Relaxed surfaces of MnGeSr8 (P4/nmm)

Miller indices refer to the conventional cell with roughly a = 4.3 Å, c = 49.3 Å. A slab's termination, or an adsorbate's site, needn't be the most stable one. Unless it was free, the lattice is the bulk crystal's, which may come from another functional.

A (001) slab (2 Ge, 2 Mn and 16 Sr atoms, net moment 0.7 μB), relaxed in r2SCAN with the first 13 atoms held:
20
Lattice="4.3514 0 0 0 4.3514 0 0 0 62.5438" pbc="T T F"
Sr 3.264 3.264 13.706
Sr 1.088 1.088 16.739
Sr 3.264 3.264 19.771
Sr 1.088 1.088 22.802
Sr 3.264 3.264 25.833
Sr 1.088 1.088 28.864
Sr 3.264 3.264 31.894
Sr 1.088 1.088 34.925
Sr 3.264 3.264 37.957
Sr 1.088 1.088 40.99
Sr 3.264 3.264 44.018
Sr 1.088 1.088 46.996
Sr 3.264 3.264 49.806
Sr 3.264 3.264 7.716
Sr 1.088 1.088 10.687
Ge 1.088 1.088 50.84
Mn 3.264 1.088 52.339
Mn 1.088 3.264 52.339
Ge 3.264 3.264 53.842
Sr 1.088 1.088 54.852
